Relaxed crystal structures

NaFeCl4 (P212121), relaxed in r2SCAN+U+rVV10:
{"group": "P2_12_12_1", "cell": {"a": 10.04, "b": 9.684, "c": 6.181}, "sites": [["Na", "4a", 0.115, 0.2104, 0.6933], ["Fe", "4a", 0.0378, 0.4891, 0.2193], ["Cl", "4a", 0.0362, 0.4929, 0.5784], ["Cl", "4a", 0.1533, 0.3088, 0.1099], ["Cl", "4a", 0.335, 0.0172, 0.9196], ["Cl", "4a", 0.3713, 0.3222, 0.5767]]}

FeCl2 (Pnnm), relaxed in r2SCAN+U+rVV10:
{"group": "Pnnm", "cell": {"a": 5.646, "b": 5.865, "c": 3.741}, "sites": [["Fe", "2a", 0, 0, 0], ["Cl", "4g", 0.2729, 0.3255, 0]]}

FeBrCl (Pmn21), relaxed in r2SCAN+U+rVV10:
{"group": "Pmn2_1", "cell": {"a": 3.832, "b": 6.103, "c": 5.828}, "sites": [["Fe", "2a", 0, 0.7659, 0], ["Cl", "2a", 0, 0.0774, 0.2751], ["Br", "2a", 0, 0.4131, 0.7394]]}

FeCrCl4 (P21212), relaxed in r2SCAN+U+rVV10:
{"group": "P2_12_12", "cell": {"a": 5.795, "b": 6.286, "c": 7.053}, "sites": [["Cr", "2a", 0, 0, 0.1259], ["Fe", "2a", 0, 0, 0.6292], ["Cl", "4c", 0.2671, 0.3512, 0.1215], ["Cl", "4c", 0.2667, 0.3433, 0.6251]]}

Fe2CrCl6 (Pnnm), relaxed in r2SCAN+U:
{"group": "Pnnm", "cell": {"a": 5.86, "b": 6.268, "c": 10.68}, "sites": [["Cr", "2a", 0, 0, 0], ["Fe", "4e", 0, 0, 0.3356], ["Cl", "4g", 0.2719, 0.3444, 0], ["Cl", "8h", 0.274, 0.3397, 0.3341]]}

MnFeCl4 (P21212), relaxed in r2SCAN+U:
{"group": "P2_12_12", "cell": {"a": 5.803, "b": 6.036, "c": 7.523}, "sites": [["Mn", "2a", 0, 0, 0.1256], ["Fe", "2a", 0, 0, 0.6241], ["Cl", "4c", 0.277, 0.3298, 0.1292], ["Cl", "4c", 0.273, 0.3243, 0.6213]]}

Mn2FeCl6 (P21212), relaxed in r2SCAN+U:
{"group": "P2_12_12", "cell": {"a": 5.83, "b": 6.074, "c": 11.294}, "sites": [["Fe", "2a", 0, 0, 0.0826], ["Mn", "2a", 0, 0, 0.4148], ["Mn", "2a", 0, 0, 0.7523], ["Cl", "4c", 0.2726, 0.3251, 0.0802], ["Cl", "4c", 0.2734, 0.3311, 0.4159], ["Cl", "4c", 0.2758, 0.3308, 0.7542]]}

Mn2FeCl6 (P42/mnm), relaxed in r2SCAN+U+rVV10:
{"group": "P4_2/mnm", "cell": {"a": 5.912, "c": 11.269}, "sites": [["Fe", "2a", 0, 0, 0], ["Mn", "4e", 0, 0, 0.3323], ["Cl", "4f", 0.2971, 0.2971, 0], ["Cl", "8j", 0.3022, 0.3022, 0.3358]]}

Mn2FeCl6 (C2/m), relaxed in r2SCAN+U+rVV10:
{"group": "C2/m", "cell": {"a": 6.348, "b": 10.913, "c": 6.204, "beta": 110.18}, "sites": [["Fe", "2a", 0, 0, 0], ["Mn", "4g", 0, 0.3327, 0], ["Cl", "4i", 0.7507, 0, 0.2374], ["Cl", "8j", 0.2445, 0.1632, 0.2393]]}

Mn2FeCl6 (Pbcn), relaxed in r2SCAN+U+rVV10:
{"group": "Pbcn", "cell": {"a": 17.217, "b": 7.082, "c": 6.312}, "sites": [["Fe", "4c", 0, 0.1363, 0.25], ["Mn", "8d", 0.3349, 0.1451, 0.2429], ["Cl", "8d", 0.0839, 0.3801, 0.4128], ["Cl", "8d", 0.4203, 0.3864, 0.4203], ["Cl", "8d", 0.7532, 0.3851, 0.4281]]}

Mn2FeCl6 (P21212), relaxed in r2SCAN+U+rVV10:
{"group": "P2_12_12", "cell": {"a": 5.742, "b": 6.031, "c": 11.2}, "sites": [["Mn", "2a", 0, 0, 0.085], ["Mn", "2a", 0, 0, 0.7477], ["Fe", "2a", 0, 0, 0.4174], ["Cl", "4c", 0.2663, 0.3348, 0.084], ["Cl", "4c", 0.2687, 0.3342, 0.7461], ["Cl", "4c", 0.2654, 0.3281, 0.4196]]}
